Relaxed point defects in ScZr3N (Pm-3m)

Each is one defect in a periodic cell, named by the atoms that it adds and removes. Nearby atoms may have rearranged, and its site needn't be the most stable one. Unless it was free, the lattice is the bulk crystal's, which may come from another functional.

One Zr vacancy (N10Sc10Zr29, net moment 1.4 μB), relaxed in r2SCAN:
49
Lattice="9.1346 0 -4.5673 4.5673 0 9.1346 4.5673 -9.1346 -9.1346" pbc="T T T"
Sc 13.691 -9.107 -13.658
Sc 13.709 -9.1 -9.181
Zr 11.43 -6.845 -9.151
Zr 11.44 -9.133 -6.882
Zr 9.21 -6.856 -6.876
N 11.463 -6.848 -6.856
Zr 13.715 -6.844 -6.882
Zr 11.43 -4.562 -6.872
Zr 15.978 -9.122 -6.849
N 6.975 -6.85 -6.846
Zr 6.875 -6.85 -4.575
Zr 11.418 -6.851 -4.567
Zr 15.962 -6.852 -4.56
Sc 4.578 -4.595 -4.612
Sc 9.144 -4.567 -4.578
Sc 13.69 -4.563 -4.557
Zr 6.851 -2.284 -4.567
Zr 11.415 -2.279 -4.556
N 6.851 -6.851 -2.284
Zr 9.122 -6.858 -2.253
N 11.374 -6.854 -2.278
N 15.862 -6.852 -2.289
Zr 13.626 -6.846 -2.258
Zr 6.859 -4.58 -2.286
Zr 11.397 -4.569 -2.252
N 2.284 -2.284 -2.284
Zr 4.569 -2.288 -2.289
N 6.858 -2.301 -2.286
Zr 9.13 -2.264 -2.27
N 11.408 -2.29 -2.276
Zr 6.832 -0.013 -2.28
Zr 11.406 -6.857 0.016
Sc 9.128 -4.602 0.046
Sc 13.702 -4.563 0
Zr 6.848 -2.292 -0.004
Zr 11.421 -2.275 0.004
Sc 4.567 -0.004 0
Zr 6.843 -4.561 2.283
Zr 11.437 -4.554 2.28
Zr 4.567 -2.284 2.284
N 6.861 -2.277 2.276
Zr 9.139 -2.304 2.27
N 11.411 -2.267 2.286
Zr 13.7 -2.279 2.289
Zr 2.292 -0.007 2.284
Zr 6.854 -2.288 4.556
Sc 4.579 -0.004 4.557
Sc 9.125 0 4.578
Zr 6.839 -0.005 6.872

One Sc vacancy (N10Sc9Zr30), relaxed in r2SCAN:
49
Lattice="9.1346 0 -4.5673 4.5673 0 9.1346 4.5673 -9.1346 -9.1346" pbc="T T T"
Zr 11.442 -6.862 -9.143
N 6.823 -6.873 -6.878
Zr 9.125 -6.869 -6.877
N 11.42 -6.843 -6.855
Zr 6.851 -4.567 -6.851
Zr 11.421 -4.569 -6.854
Zr 15.992 -9.133 -6.827
Zr 13.712 -6.865 -6.826
Zr 4.572 -6.821 -6.841
Sc 9.118 -9.133 -4.581
Zr 6.851 -6.874 -4.566
Zr 11.394 -6.867 -4.56
Sc 4.577 -4.567 -4.559
Sc 9.126 -4.593 -4.569
Zr 6.849 -2.307 -4.562
Zr 11.421 -2.312 -4.573
N 6.875 -6.872 -2.254
N 11.396 -6.872 -2.258
Zr 13.7 -6.87 -2.286
N 16.01 -6.87 -2.307
Zr 9.13 -6.827 -2.289
Zr 6.844 -4.567 -2.28
Zr 11.425 -4.568 -2.288
N 2.259 -2.265 -2.261
Zr 4.57 -2.265 -2.281
N 6.874 -2.263 -2.309
Zr 9.139 -2.307 -2.278
N 11.395 -2.263 -2.313
Zr 6.872 0.001 -2.288
Zr 6.848 -6.823 0.006
Zr 11.421 -6.827 -0.005
Sc 4.567 -4.567 0
Sc 13.692 -4.567 -0.009
Sc 9.144 -4.541 0.001
Zr 6.875 -2.267 -0.007
Zr 11.418 -2.26 -0.001
Sc 4.58 0 -0.016
Sc 9.152 -0.002 0.013
Zr 6.848 -4.565 2.287
Zr 4.558 -2.27 2.259
N 6.85 -2.292 2.287
Zr 9.145 -2.266 2.31
N 11.446 -2.262 2.311
Zr 13.697 -2.313 2.274
Zr 2.278 -0.001 2.26
Zr 6.851 0 2.284
Zr 6.827 -2.273 4.575
Sc 9.122 0 4.583
Zr 6.829 -0.001 6.855

One N vacancy (N9Sc10Zr30), relaxed in r2SCAN:
49
Lattice="9.1346 0 -4.5673 4.5673 0 9.1346 4.5673 -9.1346 -9.1346" pbc="T T T"
Zr 11.414 -9.133 -11.408
Sc 13.74 -9.104 -9.169
Sc 4.604 -9.104 -9.092
Sc 9.094 -9.113 -9.102
Zr 11.418 -6.851 -9.135
Zr 9.18 -6.855 -6.858
N 11.452 -6.851 -6.861
Zr 13.715 -6.851 -6.85
Zr 11.423 -4.569 -6.861
Zr 15.992 -9.115 -6.845
Zr 4.522 -6.847 -6.844
Sc 9.102 -9.104 -4.612
Zr 15.986 -6.852 -4.552
Zr 11.418 -6.85 -4.583
Sc 4.608 -4.589 -4.6
Sc 9.098 -4.598 -4.61
Zr 6.86 -2.275 -4.554
Zr 11.41 -2.293 -4.58
Zr 6.857 -6.852 -4.523
Zr 9.135 -6.851 -2.284
N 11.41 -6.86 -2.318
Zr 13.689 -6.851 -2.284
N 15.952 -6.851 -2.274
Zr 6.856 -4.565 -2.277
Zr 11.412 -4.587 -2.29
N 2.282 -2.286 -2.299
Zr 4.567 -2.284 -2.284
N 6.852 -2.282 -2.268
Zr 9.132 -2.293 -2.278
N 11.409 -2.332 -2.291
N 6.859 -6.842 -2.25
Zr 11.412 -6.85 -0.045
Sc 4.569 -4.562 -0.003
Sc 9.167 -4.598 0.045
Sc 13.664 -4.598 0.034
Zr 6.856 -2.281 0.011
Zr 11.418 -2.284 0
Zr 6.849 -4.568 2.29
Zr 11.419 -4.507 2.284
Zr 4.559 -2.292 2.282
N 6.851 -2.284 2.284
Zr 9.143 -2.275 2.286
Zr 13.705 -2.274 2.278
N 11.428 -2.236 2.291
Zr 2.283 -0.06 2.283
Zr 6.853 0 2.277
Zr 6.846 -2.286 4.556
Sc 9.133 -0.005 4.57
Zr 6.846 -0.002 6.844
